Relaxed structures: amorphous SiO2/HfO2 with an oxide layer of 75% Pm and 25% Sr

Each slab has the added oxide between SiO2 below and HfO2 above. Learned potentials melted, quenched and relaxed it. DFT then relaxed only its middle, for up to 12 steps.

A slab (Hf24O107Pm6Si24Sr2), relaxed in r2SCAN:
163
Lattice="10.5 0 0 0 10.5 0 0 0 30" pbc="T T F"
O 4.485 0.013 5.062
O 4.401 7.62 5.125
O 4.502 2.638 5.608
O 2.312 8.982 5.702
Si 3.951 9.093 5.661
O 3.802 5.15 5.804
Si 5.057 1.201 6.059
O 6.688 1.162 6.224
O 2.048 3.235 6.436
Si 4.222 6.594 6.405
Si 3.596 3.694 6.452
O 0.42 6.954 6.839
Si 1.615 8.083 6.911
O 8.996 0.065 7.111
O 10.227 4.294 7.062
O 5.656 6.439 7.148
O 4.698 9.013 7.125
O 8.428 6.353 7.337
O 2.917 7.122 7.32
Si 7.608 0.792 7.54
Si 0.862 3.185 7.536
O 4.47 0.941 7.576
Si 9.959 5.845 7.578
O 0.477 1.61 7.719
O 0.916 9.347 7.712
Si 10.395 0.1 7.973
O 4.059 3.789 8
Si 6.963 6.134 8.04
O 6.933 4.547 8.33
Si 5.059 10.08 8.272
O 8.03 2.126 8.411
O 6.671 10.283 8.439
O 1.39 3.783 8.963
O 10.09 5.647 9.244
Si 7.156 3.26 9.318
Si 4.307 3.335 9.527
O 6.496 6.763 9.482
O 10.027 0.263 9.574
O 5.711 2.525 9.569
O 4.747 9.757 9.78
Si 0.308 4.348 9.99
O 3.237 2.264 10.186
O 9.898 3.029 10.178
O 4.547 4.827 10.18
O 3.848 7.406 10.208
Si 5.107 6.343 10.402
Si 10.016 1.485 10.689
O 2.527 9.987 10.723
O 7.549 3.755 10.812
Si 3.811 8.942 10.805
Si 2.607 1.102 11.188
O 1.001 1.398 11.425
O 0.909 4.846 11.38
O 8.918 1.205 11.827
Sr 8.046 6.031 11.848
O 5.796 6.553 11.818
O 4.356 8.836 12.315
O 3.408 1.163 12.563
Si 1.799 5.426 12.613
O 3.357 5.36 12.611
O 1.272 6.995 12.699
Pm 7.247 2.551 12.928
O 8.789 8.011 13.171
Sr 10.325 10.311 13.262
O 6.599 4.846 13.832
Pm 4.767 6.638 13.796
O 2.132 9.424 13.768
Hf 4.337 10.308 13.778
O 5.949 0.888 13.884
O 9.484 3.285 13.886
O 1.285 4.619 13.961
Si 1.717 7.882 13.978
O 9.51 5.89 14.531
Si 10.303 4.475 14.605
Si 9.332 7.515 14.56
O 0.31 8.189 14.854
O 2.737 7.207 14.976
O 5.171 8.746 15.022
O 8.826 0.13 15.333
O 7.486 2.592 15.303
O 0.736 1.145 15.417
O 4.698 3.195 15.361
O 3.587 0.528 15.56
Hf 6.28 4.311 15.729
Hf 9.44 2.066 15.765
O 8.484 8.166 15.841
Pm 2.524 2.718 15.923
O 0.049 3.871 16.11
O 4.9 5.912 16.333
Pm 2.006 9.538 16.291
Pm 5.674 1.304 16.405
O 7.51 5.877 16.477
Si 8.83 9.619 16.574
Pm 6.194 7.971 16.806
O 10.066 6.683 17.417
O 6.547 3.257 17.518
O 2.212 4.747 17.495
O 10.22 9.52 17.477
Si 8.62 5.983 17.615
O 7.577 9.793 17.596
O 9.045 1.643 17.679
O 3.945 2.189 17.695
Hf 3.625 6.067 17.881
O 2.657 7.811 17.914
O 1.228 2.299 18.03
O 9.034 4.516 18.154
O 2.266 10.476 18.366
Hf 0.584 4.231 18.514
O 5.277 9.9 18.635
O 5.068 7.386 18.701
Hf 0.078 0.743 18.835
O 7.916 6.87 18.818
Hf 7.808 3.072 18.99
Hf 10.19 7.8 19.154
Hf 2.968 1.788 19.264
Hf 3.533 8.999 19.451
Hf 7 10.143 19.743
O 9.812 2.699 19.844
O 4.203 5.362 19.817
O 0.349 5.927 19.82
O 6.77 1.647 19.919
O 9.169 10.113 19.936
Hf 6.174 6.292 20.043
O 1.818 3.614 20.119
O 6.918 4.428 20.128
O 1.103 8.791 20.061
O 1.216 0.961 20.525
O 3.692 0.223 20.604
O 4.247 2.689 20.645
O 6.825 8.438 20.749
O 9.434 7.707 21.046
O 3.669 8.004 21.178
Hf 3.299 4.386 21.436
Hf 0.471 2.599 21.56
Hf 5.882 2.452 21.785
Hf 0.008 9.551 21.803
Hf 0.141 6.13 21.898
O 6.667 0.498 22.002
O 6.514 6.288 21.968
O 2.122 5.869 22.146
Hf 3.026 0.777 22.381
O 10.216 4.202 22.428
O 10.174 1.034 22.524
Hf 7.888 7.821 22.463
O 2.273 2.706 22.554
O 7.695 2.909 22.719
O 4.907 4.33 22.655
O 1.74 9.833 22.685
O 0.654 7.743 22.933
Hf 2.745 7.901 22.936
O 8.83 9.5 23.08
O 4.742 1.52 23.205
O 8.951 6.243 23.169
Hf 8.464 1.158 23.639
O 3.862 9.634 23.637
Hf 5.781 10.085 23.619
Hf 5.549 6.043 23.678
O 6.347 8.113 23.789
Hf 8.588 4.285 23.854
O 3.795 6.774 24.181
O 6.934 5.044 24.653
O 7.021 0.466 24.809
O 9.186 2.63 24.758

A slab (Hf24O107Pm6Si24Sr2), relaxed in r2SCAN:
163
Lattice="10.5 0 0 0 10.5 0 0 0 29" pbc="T T F"
O 0.985 2.749 5.154
O 1.237 5.369 5.28
O 4.037 5.784 5.351
O 2.121 0.061 5.527
O 10.129 0.573 5.528
O 2.299 7.861 5.505
O 9.185 4.072 5.736
O 6.572 4.59 5.839
Si 2.515 6.272 5.828
O 8.583 8.67 5.833
Si 1.067 1.28 5.863
O 7.373 2.01 5.915
Si 0.334 4.105 5.851
O 6.233 7.219 5.899
Si 5.492 5.781 6.165
Si 7.741 3.559 6.367
Si 1.964 9.177 6.402
Si 9.562 9.841 6.441
O 6.373 9.893 6.372
Si 7.108 8.425 6.532
Si 7.122 0.737 6.931
O 0.416 9.106 6.952
O 1.441 1.63 7.431
O 2.531 6.176 7.446
O 8.574 0.166 7.458
O 0.587 4.054 7.451
O 5.068 5.57 7.726
O 2.905 9.26 7.729
O 7.752 3.458 8.023
O 3.155 3.699 7.996
O 7.347 8.009 8.091
O 6.284 1.317 8.187
Si 1.657 3.068 8.168
Si 3.575 5.255 8.28
Si 7.094 2.436 9.151
Si 2.738 9.428 9.347
O 2.286 7.922 9.607
Si 7.096 7.789 9.672
O 1.321 2.842 9.754
O 3.077 5.469 9.793
O 1.573 10.404 9.804
O 5.713 6.925 9.921
O 8.315 1.843 9.991
O 6.017 3.168 10.143
O 4.166 9.611 10.17
O 6.812 9.244 10.336
O 8.417 7.11 10.407
Si 2.193 6.659 10.52
Pm 10.253 0.919 10.575
O 0.589 6.543 10.692
O 3.622 3.111 11.176
Si 5.43 9.495 11.196
Si 2.038 3.031 11.251
Si 4.859 6.668 11.317
Si 9.7 6.967 11.417
Si 5.169 3.555 11.486
O 5.237 5.175 11.71
O 3.258 6.882 11.736
O 1.361 4.377 11.844
O 1.455 1.785 12.104
O 5.402 8.02 12.108
O 9.937 8.406 12.157
O 5.565 0.114 12.283
O 9.123 0.427 12.524
O 9.553 5.731 12.496
O 5.639 2.944 12.878
Si 0.319 4.787 13.039
Si 9.553 9.557 13.287
Pm 6.991 1.287 13.556
O 10.242 3.487 13.79
O 1.219 5.744 14.021
O 8.26 9.032 14.137
O 0.298 9.916 14.27
Pm 1.341 1.691 14.382
Pm 5.974 7.801 14.451
O 6.053 5.642 14.555
O 2.445 3.583 14.957
Sr 1.823 8.105 15.175
O 4.09 8.853 15.228
O 6.058 0.054 15.263
O 6.908 2.735 15.402
Pm 4.911 4.012 15.41
Sr 8.509 4.624 15.404
Si 1.722 4.968 15.447
O 3.372 0.934 15.527
Si 4.53 10.301 15.78
O 2.965 5.892 15.998
O 10.212 7.469 16.096
O 7.265 7.484 16.2
Hf 8.809 8.752 16.178
O 0.355 4.897 16.283
O 9.013 0.146 16.917
Pm 6.911 1.389 17.347
O 4.741 10.41 17.421
O 5.251 5.256 17.537
O 1.533 0.09 17.641
O 4.823 2.626 17.57
O 8.848 2.68 17.698
O 8.548 5.431 17.71
O 1.868 7.901 17.656
O 1.557 2.615 17.814
O 5.103 7.794 17.883
Hf 10.413 6.392 17.966
Hf 3.202 1.274 18.051
Hf 10.394 1.295 18.109
Hf 3.459 6.419 18.073
Hf 6.85 6.599 18.099
O 8.676 8.033 18.099
O 1.672 5.508 18.259
O 6.875 10.18 19.054
Hf 5.185 3.795 19.244
Hf 1.607 9.061 19.233
Hf 8.557 3.885 19.309
Hf 5.072 9.158 19.321
O 3.335 10.226 19.438
O 10.254 10.202 19.375
Hf 1.622 3.921 19.45
O 3.54 4.888 19.495
O 10.277 4.865 19.495
O 6.834 4.992 19.46
O 6.852 2.47 19.635
Hf 8.521 9.245 19.635
O 3.341 2.403 19.741
O 0.047 7.644 19.723
O 10.367 2.387 19.798
O 3.356 7.71 19.753
O 6.832 7.756 19.812
O 1.608 0.675 21.378
O 5.117 0.679 21.376
O 8.618 0.678 21.372
O 1.606 5.927 21.38
O 5.116 5.932 21.376
O 8.613 5.931 21.382
O 1.611 3.199 21.578
O 5.114 3.203 21.568
O 8.612 3.206 21.57
O 1.621 8.452 21.575
O 5.12 8.455 21.566
O 8.623 8.453 21.575
Hf 3.364 2.088 21.863
Hf 6.865 2.087 21.857
Hf 10.36 2.085 21.861
Hf 3.37 7.339 21.861
Hf 6.87 7.338 21.862
Hf 10.37 7.336 21.868
Hf 1.612 4.671 22.963
Hf 5.115 4.673 22.957
Hf 8.612 4.671 22.963
Hf 1.621 9.921 22.963
Hf 5.123 9.921 22.958
Hf 8.623 9.924 22.959
O 3.367 0.712 23.331
O 6.874 0.712 23.327
O 10.364 0.71 23.333
O 3.362 5.962 23.329
O 6.861 5.964 23.335
O 10.364 5.96 23.34
O 3.366 3.523 23.388
O 6.862 3.522 23.386
O 10.358 3.519 23.39
O 3.376 8.771 23.39
O 6.87 8.771 23.388
O 10.375 8.768 23.395

A slab (Hf24O107Pm6Si24Sr2), relaxed in r2SCAN:
163
Lattice="10.5 0 0 0 10.5 0 0 0 29" pbc="T T F"
O 3.092 10.142 5.134
O 5.09 1.649 5.151
O 2.459 2.173 5.167
O 7.808 2.2 5.416
O 2.63 7.328 5.441
Si 3.602 1.123 5.637
O 10.441 2.784 5.731
O 6.095 4.151 5.678
O 2.141 4.635 5.824
O 9.418 0.23 5.895
Si 6.279 2.517 5.868
O 0.182 6.115 5.887
Si 3.26 8.761 5.984
Si 1.507 3.139 6.064
Si 9.194 1.832 6.193
Si 1.749 6.162 6.217
O 4.846 8.746 6.208
O 8.343 5.433 6.324
O 9.32 8.074 6.451
O 6.265 6.781 6.623
Si 6.777 5.261 6.668
O 7.219 9.412 6.746
Si 9.443 6.507 6.823
Si 8.832 9.543 6.847
Si 6.088 8.315 7.114
O 3.617 1.126 7.267
O 6.202 2.205 7.467
O 2.619 8.9 7.462
O 1.699 2.822 7.658
O 8.988 1.961 7.817
O 1.749 6.509 7.824
O 6.53 4.688 8.168
Si 3.077 2.262 8.294
O 9.324 9.931 8.346
O 4.138 3.494 8.395
Si 5.746 3.326 8.545
O 9.465 6.393 8.454
Si 2.61 7.685 8.536
O 5.972 8.357 8.746
O 3.969 6.852 8.85
Si 9.169 0.91 9.038
O 0.293 4.178 9.343
Si 5.251 7.288 9.742
O 0 1.456 9.792
O 2.466 2.224 9.826
Si 9.742 5.396 9.774
O 7.898 0.868 10.008
Si 0.87 2.805 10.033
O 2.235 8.316 9.998
O 8.363 4.534 10.08
O 6.01 3.308 10.167
O 6.19 6.108 10.341
Si 6.894 4.64 10.715
O 3.641 10.417 10.957
O 10.068 6.228 11.083
O 4.709 8.003 11.083
Si 3.302 8.892 11.196
Si 8.02 0.624 11.65
O 0.823 3.235 11.589
Pm 4.373 1.745 11.926
O 8.982 9.896 11.954
Sr 0.172 8.309 12.133
O 6.477 0.222 12.169
O 8.223 2.099 12.258
O 6.919 4.666 12.308
O 3.367 3.848 12.641
O 2.619 8.511 12.594
Si 1.883 3.261 12.833
O 2.232 1.692 13.107
Pm 6.681 6.953 13.126
Pm 8.933 3.83 13.355
Si 6.172 0.05 13.809
O 0.887 4.093 13.869
O 5.155 1.297 14.02
O 5.654 9.031 14.004
O 9.982 1.614 14.268
O 5.074 6.291 14.268
O 8.13 5.915 14.449
Pm 3.604 7.974 14.632
O 7.591 0.155 14.682
O 0.705 8.945 14.734
Sr 4.689 4.053 14.888
Pm 1.516 0.81 15.032
Si 8.684 1.288 15.12
O 7.934 2.733 15.349
O 2.655 5.986 15.741
O 0.051 6.486 15.673
O 3.136 9.891 15.728
O 2.412 3.029 15.847
Hf 1.118 4.703 15.777
Si 0.334 8.052 15.986
O 9.236 0.878 16.648
Pm 8.317 6.251 16.678
O 9.489 8.442 16.834
O 9.794 4.197 16.942
O 1.457 8.125 17.249
O 6.976 4.432 17.319
O 6.938 8.188 17.332
O 1.594 0.97 17.44
O 4.241 4.507 17.419
O 4.12 7.973 17.387
O 4.139 1.143 17.535
O 6.933 1.055 17.517
Hf 8.128 2.801 17.495
Hf 3.115 9.837 17.694
Hf 8.08 9.816 17.663
Hf 3.02 2.805 17.84
O 1.699 4.629 17.785
Hf 3.102 6.261 17.806
O 9.79 6.291 18.759
O 9.641 2.624 18.935
Hf 5.69 7.975 18.938
Hf 0.388 0.979 19.008
Hf 5.571 1.103 19.015
Hf 0.131 4.458 18.969
Hf 5.729 4.58 18.964
Hf 0.313 8.015 19.014
O 9.681 9.829 18.983
O 4.578 9.768 19.143
O 4.516 6.265 19.232
O 4.498 2.864 19.309
O 1.676 2.727 19.426
O 7.043 2.842 19.38
O 6.987 6.297 19.424
O 1.811 6.571 19.416
O 1.742 9.755 19.398
O 7.065 9.772 19.431
O 0.616 1.062 21.07
O 5.866 1.057 21.081
O 0.611 4.558 21.07
O 5.861 4.552 21.083
O 5.863 8.048 21.083
O 0.613 8.06 21.071
O 3.145 1.057 21.265
O 8.394 1.055 21.275
O 3.141 4.561 21.267
O 8.388 4.552 21.283
O 3.143 8.06 21.267
O 8.391 8.055 21.278
Hf 2.028 2.808 21.549
Hf 7.277 2.803 21.57
Hf 2.027 6.309 21.551
Hf 7.277 6.303 21.569
Hf 2.028 9.809 21.551
Hf 7.28 9.805 21.565
Hf 4.611 1.056 22.662
Hf 9.869 1.056 22.66
Hf 4.61 4.557 22.664
Hf 9.869 4.553 22.662
Hf 4.61 8.056 22.664
Hf 9.867 8.056 22.661
O 0.664 2.809 23.027
O 5.907 2.803 23.042
O 0.663 6.307 23.028
O 5.908 6.301 23.042
O 0.662 9.811 23.026
O 5.906 9.805 23.032
O 3.464 2.808 23.078
O 8.721 2.802 23.095
O 3.464 6.31 23.083
O 8.723 6.307 23.091
O 3.464 9.807 23.086
O 8.721 9.807 23.091

A slab (Hf24O107Pm6Si24Sr2), relaxed in r2SCAN:
163
Lattice="10.5 0 0 0 10.5 0 0 0 29" pbc="T T F"
O 4.387 8.602 5.025
O 2.157 7.042 5.165
O 7.006 9.18 5.19
O 1.742 9.541 5.243
O 4.971 0.527 5.435
O 9.665 8.575 5.452
Si 2.89 8.423 5.6
Si 5.517 9.542 5.741
O 10.315 5.756 5.844
O 5.868 2.868 5.879
O 2.182 4.626 5.904
O 7.888 6.806 5.948
O 10.125 0.453 5.972
O 8.047 4.34 6.049
Si 8.16 8.385 6.023
Si 1.388 6 6.142
Si 0.329 9.527 6.062
O 3.144 2.26 6.188
Si 4.702 1.822 6.346
O 0.4 2.81 6.363
Si 8.85 5.644 6.513
Si 1.938 3.24 6.667
Si 7.188 3.207 6.771
Si 9.874 1.693 6.944
O 8.286 2.009 6.927
O 3.113 8.473 7.217
O 5.635 9.435 7.355
O 8.072 8.752 7.618
O 0.643 9.047 7.6
O 1.496 6.551 7.673
O 4.987 1.571 7.939
O 8.966 5.626 8.136
Si 1.843 8.073 8.141
O 6.578 3.609 8.241
O 1.97 3.516 8.252
O 10.328 1.296 8.429
Si 6.776 9.222 8.482
Si 5.463 2.723 9.017
O 6.997 0.126 9.173
O 4.279 3.718 9.468
Si 2.687 4.01 9.613
Si 9.251 5.468 9.721
O 2.627 5.623 9.716
O 2.078 8.107 9.726
O 6.528 8.166 9.656
Si 9.91 0.948 9.969
O 0.035 6.454 10.158
O 9.659 4.031 10.255
O 7.812 5.927 10.342
O 10.092 9.844 10.328
O 5.954 2.09 10.415
Si 1.609 6.666 10.444
Si 7.002 0.843 10.629
O 8.498 1.488 10.571
Si 6.825 7.094 10.852
O 2.236 3.556 11.091
O 0.453 1.346 11.227
O 5.342 6.81 11.349
Sr 3.838 8.911 11.526
Si 0.215 10.212 11.838
O 6.483 10.418 11.819
O 2.155 6.728 11.939
Pm 0.24 3.707 12.174
Sr 4.167 5.084 12.197
O 7.691 7.603 12.185
O 1.523 9.503 12.418
O 9.544 10.233 12.935
O 9.887 6.083 12.99
Si 8.387 6.554 13.339
O 7.418 5.224 13.423
O 4.549 8.889 13.766
Pm 6.907 9.254 13.799
Pm 1.221 7.269 14.015
O 0.138 2.567 14.155
O 3.954 6.341 14.27
O 7.546 2.798 14.469
O 1.496 5.016 14.649
O 8.168 7.481 14.641
Pm 10.277 0.273 14.948
Si 7.42 4.403 14.864
Si 4.231 7.808 14.948
O 7.96 0.243 15.125
O 10.497 8.619 15.296
O 5.965 4.547 15.532
Hf 0.28 3.855 15.636
O 8.876 4.77 15.582
Si 7.663 1.729 15.685
O 2.792 8.013 15.753
Pm 3.768 4.648 15.902
O 5.535 7.931 15.899
O 2.037 2.873 16.32
O 9.13 2.051 16.445
O 6.36 1.778 16.614
Pm 9.218 7.544 16.954
O 0.724 6.369 17.398
O 3.892 6.137 17.575
O 7.299 6.423 17.674
Hf 2.232 7.678 17.778
O 7.373 9.063 17.842
O 0.325 3.927 17.876
Hf 5.811 7.718 17.906
O 0.662 9.024 17.889
O 4.048 3.472 18.07
O 7.494 3.882 18.102
O 3.988 8.786 18.07
Hf 2.034 2.607 18.296
Hf 5.93 2.573 18.405
Hf 9.175 2.749 18.426
O 2.621 0.811 18.814
O 0.245 1.511 18.817
O 7.827 1.491 19.063
O 5.467 0.884 19.298
Hf 0.453 5.415 19.39
Hf 7.49 5.408 19.436
O 9.278 6.46 19.357
Hf 3.982 5.183 19.46
O 2.254 6.425 19.517
Hf 7.38 10.137 19.515
Hf 0.596 10.159 19.485
O 5.623 6.378 19.561
Hf 3.987 10.071 19.564
O 2.177 3.864 19.91
O 5.726 3.882 20.02
O 9.294 3.974 20.03
O 5.768 8.962 20.01
O 9.252 9.446 19.979
O 2.214 9.07 20.068
O 0.479 5.086 21.659
O 3.98 5.087 21.66
O 7.482 5.084 21.659
O 0.488 10.337 21.654
O 3.987 10.332 21.655
O 7.481 10.336 21.657
O 3.983 2.559 21.846
O 7.485 7.806 21.847
O 0.48 2.561 21.852
O 7.478 2.558 21.85
O 0.477 7.81 21.853
O 3.981 7.808 21.856
Hf 2.231 3.676 22.139
Hf 5.73 3.678 22.141
Hf 9.229 3.676 22.141
Hf 2.23 8.924 22.138
Hf 5.734 8.924 22.139
Hf 9.23 8.926 22.138
Hf 0.482 1.088 23.239
Hf 3.983 1.088 23.237
Hf 7.48 1.091 23.241
Hf 0.476 6.338 23.244
Hf 3.978 6.338 23.246
Hf 7.481 6.34 23.243
O 2.228 5.042 23.614
O 5.728 5.046 23.616
O 9.228 5.046 23.614
O 2.235 10.293 23.61
O 5.734 10.295 23.612
O 9.235 10.299 23.606
O 2.235 2.234 23.662
O 5.728 2.239 23.668
O 9.229 2.239 23.668
O 2.224 7.485 23.668
O 5.733 7.487 23.666
O 9.227 7.49 23.673

A slab (Hf24O107Pm6Si24Sr2), relaxed in r2SCAN:
163
Lattice="10.5 0 0 0 10.5 0 0 0 29" pbc="T T F"
O 1.002 2.716 5.111
O 2.278 7.878 5.133
O 2.104 0.169 5.174
O 9.487 4.816 5.229
O 1.642 5.239 5.24
O 3.65 2.209 5.376
O 10.461 9.365 5.436
Si 2.14 1.703 5.726
Si 0.465 4.179 5.654
Si 1.547 9.244 5.715
O 4.192 6.049 5.818
Si 2.596 6.413 5.838
O 9.032 7.354 5.819
O 7.857 9.764 5.782
O 6.905 5.936 5.877
O 5.622 3.816 5.975
O 6.033 1.217 6.148
Si 8.516 5.862 6.09
Si 9.152 8.893 6.247
Si 4.952 2.414 6.324
Si 5.515 5.344 6.491
Si 6.982 0.121 6.85
O 0.287 3.91 7.244
O 1.738 9.137 7.318
O 2.01 1.713 7.362
O 2.138 6.531 7.393
O 8.753 5.523 7.654
O 6.092 9.52 7.68
O 8.085 0.843 7.834
O 4.447 2.524 7.875
O 9.304 9.105 7.883
O 5.449 5.414 8.127
O 3.814 0.083 8.242
Si 2.284 7.912 8.215
Si 9.769 4.477 8.344
Si 3.244 1.565 8.404
O 3.886 8.082 8.464
Si 4.805 9.402 8.651
Si 8.691 10.186 8.884
O 0.392 5.333 9.232
O 9.05 3.491 9.42
Si 4.559 5.408 9.552
O 2.946 5.619 9.699
O 1.625 8.095 9.654
O 7.727 9.215 9.795
O 9.563 0.436 10.011
O 3.039 1.928 9.961
O 5.243 9.787 10.162
O 4.748 3.985 10.419
O 5.398 6.53 10.395
Si 1.324 5.18 10.565
Si 6.65 9.612 10.933
Si 3.519 3.072 11.031
Si 9.084 3.685 11.062
Si 2.066 7.938 11.194
O 2.102 3.876 11.258
Si 8.962 0.674 11.518
O 10.363 4.587 11.468
O 7.32 0.468 11.569
O 1.434 6.484 11.639
O 7.791 4.31 11.729
O 3.615 7.922 11.698
O 9.398 2.213 11.834
Si 5.129 7.294 11.799
O 1.38 9.179 11.906
O 6.322 8.427 11.992
O 3.888 2.681 12.535
O 9.548 10.129 12.576
O 5.21 6.295 13.038
Pm 5.934 4.035 13.078
Sr 9.275 6.11 13.241
Si 0.526 9.694 13.192
Pm 1.172 2.673 13.351
O 1.204 0.473 13.823
O 0.323 4.612 14.149
Sr 2.739 6.264 14.127
O 0.328 8.344 14.079
O 7.478 5.074 14.547
O 6.103 2.541 14.837
O 4.586 4.763 15.08
O 2.309 3.282 15.244
O 3.996 7.954 15.19
O 10.089 2.402 15.438
Pm 6.017 6.476 15.6
O 3.937 0.711 15.7
Hf 4.232 2.731 15.65
O 8.368 7.835 15.795
O 0.903 6.367 15.957
Pm 7.817 3.402 16.077
Hf 0.748 4.365 16.099
Hf 10.368 8.088 16.079
O 9.852 10.161 16.086
Hf 3.548 9.433 16.38
Si 10.149 1.194 16.55
O 1.72 8.769 17.06
Pm 7.635 9.699 17.052
O 9.604 4.488 17.266
O 5.287 8.892 17.275
O 8.787 1.465 17.434
O 6.639 4.946 17.393
O 0.949 1.389 17.475
O 4.399 2.971 17.584
O 6.475 1.094 17.975
O 1.586 4.546 18.052
O 10.042 8.015 18.185
O 3.246 0.068 18.495
O 7.165 7.903 18.54
Hf 4.699 1.396 18.888
O 3.381 7.342 18.888
Hf 1.523 8.125 18.996
Hf 10.291 4.591 19.136
Hf 5.224 8.159 19.143
Hf 1.667 1.19 19.308
Pm 3.398 4.648 19.298
Hf 7.076 4.774 19.297
Hf 7.837 1.457 19.374
O 8.547 3.34 19.373
O 8.496 10.05 19.363
O 8.668 5.958 19.621
Hf 8.733 8.025 19.671
O 3.216 2.455 19.764
O 0.538 2.827 19.919
O 6.028 2.862 19.871
O 5.619 6.169 19.88
O 0.742 6.395 19.88
O 0.873 9.844 19.878
O 5.54 9.96 19.923
O 1.98 1.112 21.512
O 7.227 1.108 21.5
O 1.983 4.609 21.519
O 7.23 4.614 21.503
O 1.98 8.104 21.512
O 7.228 8.106 21.507
O 4.7 1.1 21.701
O 9.955 1.11 21.702
O 4.705 4.603 21.709
O 9.956 4.607 21.706
O 4.704 8.101 21.707
O 9.955 8.108 21.7
Hf 0.573 2.858 22.001
Hf 5.816 2.852 21.984
Hf 0.574 6.358 21.997
Hf 5.822 6.353 21.994
Hf 0.571 9.857 21.992
Hf 5.817 9.853 21.989
Hf 3.236 1.099 23.097
Hf 8.483 1.107 23.086
Hf 3.239 4.6 23.102
Hf 8.483 4.607 23.089
Hf 3.236 8.099 23.098
Hf 8.486 8.107 23.089
O 4.387 2.847 23.519
O 1.944 2.852 23.476
O 7.191 2.859 23.452
O 9.631 2.856 23.522
O 4.387 6.349 23.525
O 1.944 6.359 23.474
O 7.193 6.358 23.468
O 9.633 6.359 23.515
O 4.387 9.849 23.522
O 1.944 9.857 23.463
O 7.192 9.863 23.458
O 9.633 9.857 23.515

A slab (Hf24O107Pm6Si24Sr2), relaxed in r2SCAN:
163
Lattice="10.5 0 0 0 10.5 0 0 0 29" pbc="T T F"
O 3.56 4.599 5.053
O 1.228 3.155 5.255
O 6.222 5.467 5.307
O 5.62 2.829 5.379
O 1.014 5.761 5.405
O 0.452 0.403 5.65
Si 5.069 4.354 5.699
Si 2.032 4.522 5.704
O 8.871 6.285 5.72
O 6.392 0.08 5.764
O 6.923 8.059 5.828
O 0.21 8.219 5.91
Si 7.275 6.494 6.062
Si 0.953 1.858 6.216
Si 10.4 6.647 6.207
Si 6.131 1.59 6.331
Si 7.186 9.444 6.643
Si 10.399 9.663 6.583
O 2.431 1.623 6.826
O 8.786 9.761 6.753
O 7.603 1.926 6.89
O 10.278 2.245 7.271
O 4.848 4.446 7.306
O 2.263 4.556 7.316
O 5.017 1.381 7.484
O 8.531 4.134 7.646
O 7.056 6.276 7.653
Si 8.781 2.547 7.778
O 0.083 6.417 7.817
Si 3.51 1.493 8.018
O 0.661 9.747 8.028
O 6.623 9.384 8.178
Si 3.548 4.322 8.275
Si 7.683 5.137 8.584
O 3.064 0.186 8.827
O 3.448 2.837 8.923
O 2.426 7.927 8.978
Si 1.889 9.534 9.132
O 9.084 2.211 9.329
O 6.589 4.061 9.285
O 3.656 5.546 9.361
Si 6.601 10.171 9.587
O 6.704 1.293 9.675
O 8.405 5.857 9.839
Pm 10.206 7.311 9.784
Si 2.934 6.802 10.078
O 5.211 9.675 10.215
Si 6.559 2.804 10.351
O 7.865 9.473 10.374
O 1.149 9.38 10.547
Si 9.405 2.698 10.832
O 1.59 6.076 10.836
O 10.493 3.896 11.052
O 3.807 7.648 11.171
O 7.92 3.27 11.257
O 5.384 2.826 11.373
Si 4.784 8.924 11.586
O 9.622 1.359 11.673
O 2.576 3.602 11.812
Si 1.36 4.575 11.766
O 8.758 7.561 11.941
Si 7.775 8.825 11.876
Pm 7.561 5.462 12.146
O 6.224 8.329 12.144
O 4.171 10.083 12.527
Pm 3.947 2.035 12.896
O 8.029 10.021 12.924
Sr 1.746 9.305 13.044
Si 8.975 0.861 13.104
O 0.968 5.124 13.245
O 5.649 5.669 13.215
O 10.312 0.326 13.839
O 9.008 5.004 13.826
O 8.175 1.979 13.851
O 2.209 1.1 14.1
O 4.063 7.915 14.058
Si 10.475 4.506 14.412
Si 5.106 6.648 14.374
O 0.277 2.909 14.52
Si 0.764 1.352 14.746
O 5.281 1.577 14.663
Pm 5.435 9.766 14.903
O 6.412 7.457 14.995
O 1.269 8.015 14.964
O 4.08 5.926 15.436
Pm 8.424 6.479 15.608
Pm 7.095 2.292 15.776
O 0.074 5.196 15.879
Hf 2.805 7.556 15.899
O 7.383 4.672 16.135
O 0.484 0.781 16.202
O 7.206 10.359 16.233
O 3.797 9.253 16.473
Sr 3.944 4.537 17.375
O 2.151 6.531 17.63
O 5.98 3.169 17.725
O 1.777 3.732 17.827
O 8.881 6.386 17.84
O 8.966 1.222 17.973
O 9.133 3.827 18.013
O 5.737 6.081 17.973
Hf 0.342 0.135 18.062
O 5.51 0.551 18.144
O 2.213 1.146 18.071
Hf 0.303 4.951 18.07
Hf 7.266 4.742 18.2
Hf 7.509 10.284 18.209
Hf 3.633 10.245 18.319
O 9.398 9.179 18.454
O 1.696 9.158 18.578
O 7.055 8.528 19.132
O 4.053 8.542 19.297
Hf 5.572 2.176 19.51
Hf 2.093 2.55 19.533
O 3.919 3.34 19.534
Hf 5.54 7.2 19.548
Hf 2.252 7.41 19.455
Hf 8.896 7.508 19.473
Hf 9.099 2.486 19.596
O 0.326 6.494 19.732
O 7.289 3.441 19.83
O 0.322 3.68 19.849
O 0.294 1.039 19.914
O 7.364 0.877 19.993
O 3.777 6.148 20.019
O 7.388 6.135 20.013
O 3.826 0.849 20.066
O 5.578 2.093 21.649
O 2.091 7.338 21.645
O 5.585 7.342 21.645
O 2.075 2.089 21.652
O 9.069 2.095 21.653
O 9.077 7.343 21.652
O 2.084 4.811 21.845
O 5.584 4.813 21.847
O 2.08 10.063 21.841
O 5.584 10.066 21.84
O 9.082 10.065 21.843
O 9.084 4.817 21.855
Hf 0.331 0.679 22.134
Hf 3.832 0.68 22.13
Hf 7.332 0.685 22.132
Hf 0.336 5.926 22.135
Hf 3.835 5.929 22.131
Hf 7.332 5.932 22.137
Hf 2.081 3.343 23.237
Hf 5.58 3.343 23.237
Hf 9.079 3.344 23.242
Hf 2.086 8.591 23.23
Hf 5.585 8.594 23.229
Hf 9.083 8.596 23.235
O 0.325 2.047 23.608
O 3.831 2.049 23.604
O 7.325 2.051 23.61
O 0.341 7.297 23.602
O 3.839 7.3 23.603
O 7.329 7.302 23.609
O 0.335 4.489 23.667
O 3.83 4.492 23.663
O 7.33 4.494 23.667
O 0.333 9.738 23.66
O 3.833 9.742 23.655
O 7.335 9.745 23.657
